Monoclinic Al4Te3SSe2 from first principles

This crystal was modelled from Al2S2Se (I41md; itself a constructed crystal) by replacing 75% of the S by Te in an ordered pattern.

r2SCAN: meta-GGA DFT (VASP), gave the structure
HSE06: hybrid DFT (VASP), at the r2SCAN geometry
PBEsol: plane-wave DFT (GPAW), relaxed for itself

Computing times, on virtual CPUs of a shared Intel Xeon server
Method | k-points | One run
r2SCAN (VASP) | 5×5×5 | not given
PBEsol (GPAW) | 5×5×5 | 3.2 min on 2 CPUs
HSE06 (VASP) | 3×3×3 | not given
DD-RSH-CAM (VASP) | 3×3×3 | not given
One run is the wall time to compute the 10-atom cell from scratch, at fixed geometry with those k-points, plus any analysis of its bands, orbitals and charges, which differs between methods. One run of DD-RSH-CAM (VASP) leaves out the run for its permittivity.

Spin-orbit coupling is left out of the properties listed below, though the crystal holds Te. The formation energy's elemental references include the S8 molecule.

data_Al4Te3SSe2
_symmetry_space_group_name_H-M 'Cm'
_symmetry_Int_Tables_number 8
_cell_length_a 13.292
_cell_length_b 7.421
_cell_length_c 7.34
_cell_angle_alpha 90
_cell_angle_beta 118.38
_cell_angle_gamma 90
loop_
_atom_site_label
_atom_site_fract_x
_atom_site_fract_y
_atom_site_fract_z
Al1 0.4928 0.2708 0.9927
Al2 0.7482 0 0.492
Al3 0.7499 0 0.0134
Te1 0.2167 0.2378 0.2243
Te2 0.9748 0 0.6955
S1 0.9437 0 0.1567
Se1 0.6334 0 0.654
Se2 0.3854 0 0.9088

At 0 K, PBEsol finds almost no stiffness against one strain. Its r2SCAN energy of mixing from Al2S2Se and Al2Te2Se in the I41md structure is +11 meV/atom.

Band gap (eV): r2SCAN gives 1.78, HSE06 gives 2.14, PBEsol gives 1.28
Formation energy (eV/atom): r2SCAN gives −0.767, PBEsol gives −0.581
Volume per atom (Å³): r2SCAN gives 31.85, PBEsol gives 30.92
Bulk modulus (GPa): r2SCAN gives 25

In r2SCAN the gap is indirect; the valence edge is mainly Te p; the conduction edge is mainly Al s and Te p.